Relaxed surfaces of ScAl2CON (R3m)

Miller indices refer to the conventional cell with roughly a = 3.2 Å, c = 22.9 Å. A slab's termination, or an adsorbate's site, needn't be the most stable one. Unless it was free, the lattice is the bulk crystal's, which may come from another functional.

A (01-12) slab (10 Al, 5 C, 5 N, 5 O and 5 Sc atoms), relaxed in r2SCAN with the first 12 atoms held:
30
Lattice="3.198 0 0 0 7.7798 0 0 0 27.5593" pbc="T T F"
C 1.599 4.884 11.336
N 0 2.014 11.586
Al 0 3.866 12.038
O 0 7.111 12.831
Al 0 1.075 13.257
Sc 1.599 5.806 13.462
C 0 4.227 14.027
N 1.599 1.357 14.276
Al 1.599 3.209 14.728
O 1.599 6.454 15.521
Al 1.599 0.418 15.947
Sc 0 5.149 16.153
O 0 0.624 7.452
Sc 1.599 7.067 8.054
Al 0 2.146 8.214
C 0 5.583 8.606
N 1.599 2.669 8.957
Al 1.599 4.577 9.279
O 1.599 0.003 10.081
Al 1.599 1.699 10.65
Sc 0 6.434 10.764
C 1.599 3.578 16.729
N 0 0.71 16.892
Al 0 2.529 17.407
O 0 5.755 18.2
Al 0 7.527 18.625
Sc 1.599 4.484 18.84
N 1.599 0.117 19.443
C 0 2.954 19.445
Al 1.599 1.867 19.823

A (11-20) slab (14 Al, 7 C, 7 N, 7 O and 7 Sc atoms), relaxed in r2SCAN:
42
Lattice="5.5391 0 0 1.8464 7.5575 0 0 0 24.4939" pbc="T T F"
O 3.807 1.131 7.443
C 3.621 6.208 7.448
Sc 1.902 7.532 7.505
N 5.52 3.482 7.593
Al 5.278 5.258 7.623
Al 3.884 2.809 7.764
Sc 2.778 0.047 8.92
O 0.91 1.107 9.011
Al 2.76 5.328 9.005
C 6.457 6.177 8.974
Al 0.932 2.917 9.061
N 2.756 3.409 9.106
O 3.705 1.12 10.649
Al 5.514 5.346 10.638
C 3.676 6.152 10.639
Al 3.706 2.909 10.696
N 5.549 3.434 10.67
Sc 1.859 7.556 10.654
O 0.923 1.118 12.247
Al 0.931 2.92 12.247
N 2.767 3.436 12.247
Al 2.775 5.343 12.247
C 6.461 6.163 12.247
Sc 4.617 7.554 12.247
O 3.705 1.12 13.845
Al 3.706 2.909 13.798
N 5.549 3.434 13.824
Sc 1.859 7.556 13.84
Al 5.514 5.346 13.856
C 3.676 6.152 13.855
Al 0.932 2.917 15.433
N 2.756 3.409 15.388
O 0.91 1.107 15.483
Al 2.76 5.328 15.489
C 6.457 6.177 15.519
Sc 2.778 0.047 15.574
Al 3.884 2.809 16.729
N 5.52 3.482 16.9
Al 5.278 5.258 16.871
C 3.621 6.208 17.046
Sc 1.902 7.532 16.989
O 3.807 1.131 17.051

A (01-15) slab (10 Al, 5 C, 5 N, 5 O and 5 Sc atoms), relaxed in r2SCAN with the first 11 atoms held:
30
Lattice="3.198 0 0 1.599 8.8556 0 0 0 26.4045" pbc="T T F"
O 3.198 4.515 11.241
Sc 1.599 3.08 11.447
C 3.198 1.404 11.505
Al 1.599 0.221 11.864
Al 3.198 6.047 12.177
N 1.599 6.006 13.234
O 1.599 3.071 13.605
Sc 3.198 1.636 13.81
C 3.198 8.816 13.868
Al 1.599 7.633 14.227
Al 1.599 4.603 14.541
Al 1.599 0.889 7.867
N 3.198 0.115 8.511
O 1.599 5.835 8.907
C 1.599 2.721 8.972
Sc 3.198 4.563 9.089
Al 3.198 1.716 9.611
Al 1.599 7.442 9.747
N 3.198 7.45 10.808
N 3.198 4.591 15.509
O 3.198 1.614 15.899
C 1.599 7.364 16.238
Sc 1.599 0.286 16.346
Al 3.198 6.158 16.582
Al 3.198 3.161 16.86
N 1.599 3.232 17.727
O 3.198 8.816 18.325
C 3.198 5.869 18.642
Sc 1.599 7.609 18.55
Al 1.599 4.737 18.679

A (10-11) slab (20 Al, 10 C, 10 N, 10 O and 10 Sc atoms), relaxed in r2SCAN with the first 24 atoms held:
60
Lattice="6.396 0 0 -1.599 7.6137 0 0 0 28.6455" pbc="T T F"
Al 1.599 3.449 11.679
Al 4.797 3.449 11.679
O 1.599 1.667 11.896
O 4.797 1.667 11.896
Al 0 5.965 12.301
Al 3.198 5.965 12.301
N 0 4.073 12.532
N 3.198 4.073 12.532
Sc 0 0.67 12.948
Sc 3.198 0.67 12.948
C 0 7.006 14.034
C 3.198 7.006 14.034
Al 0 3.785 14.428
Al 3.198 3.785 14.428
O 0 2.003 14.645
O 3.198 2.003 14.645
Al 1.599 6.301 15.05
Al 4.797 6.301 15.05
N 1.599 4.409 15.282
N 4.797 4.409 15.282
Sc 1.599 1.006 15.697
Sc 4.797 1.006 15.697
C 1.599 7.341 16.783
C 4.797 7.341 16.783
Sc 4.782 7.188 7.524
C -0.085 6.237 8.514
C 3.284 6.167 8.531
O -0.009 1.325 8.822
O 3.199 1.421 9.214
Al 0.004 3.032 9.183
Al 3.198 3.126 9.239
Al 1.584 5.652 9.306
Al 4.818 5.572 9.593
N 1.567 3.748 9.797
N 4.833 3.689 9.84
Sc 4.738 0.24 10.099
Sc 1.653 0.252 10.087
C 1.598 6.657 11.235
C 4.797 6.667 11.303
Al 1.599 4.094 17.161
Al 4.799 4.127 17.158
O 1.59 2.306 17.403
O 4.805 2.334 17.409
Al 0.003 6.61 17.744
Al 3.195 6.587 17.757
N 3.196 4.709 17.948
N 0.004 4.744 17.969
Sc -0.053 1.386 18.469
Sc 3.252 1.387 18.471
C 4.788 0.021 19.5
C 1.607 0.156 19.751
Al -0.014 4.45 19.91
Al 3.219 4.451 19.887
O 0.085 2.673 20.076
O 3.123 2.675 20.076
Al 1.648 6.785 20.294
Al 4.748 6.817 20.279
N 1.602 5.027 20.605
N 4.801 5.076 20.558
Sc 1.606 2.003 20.975
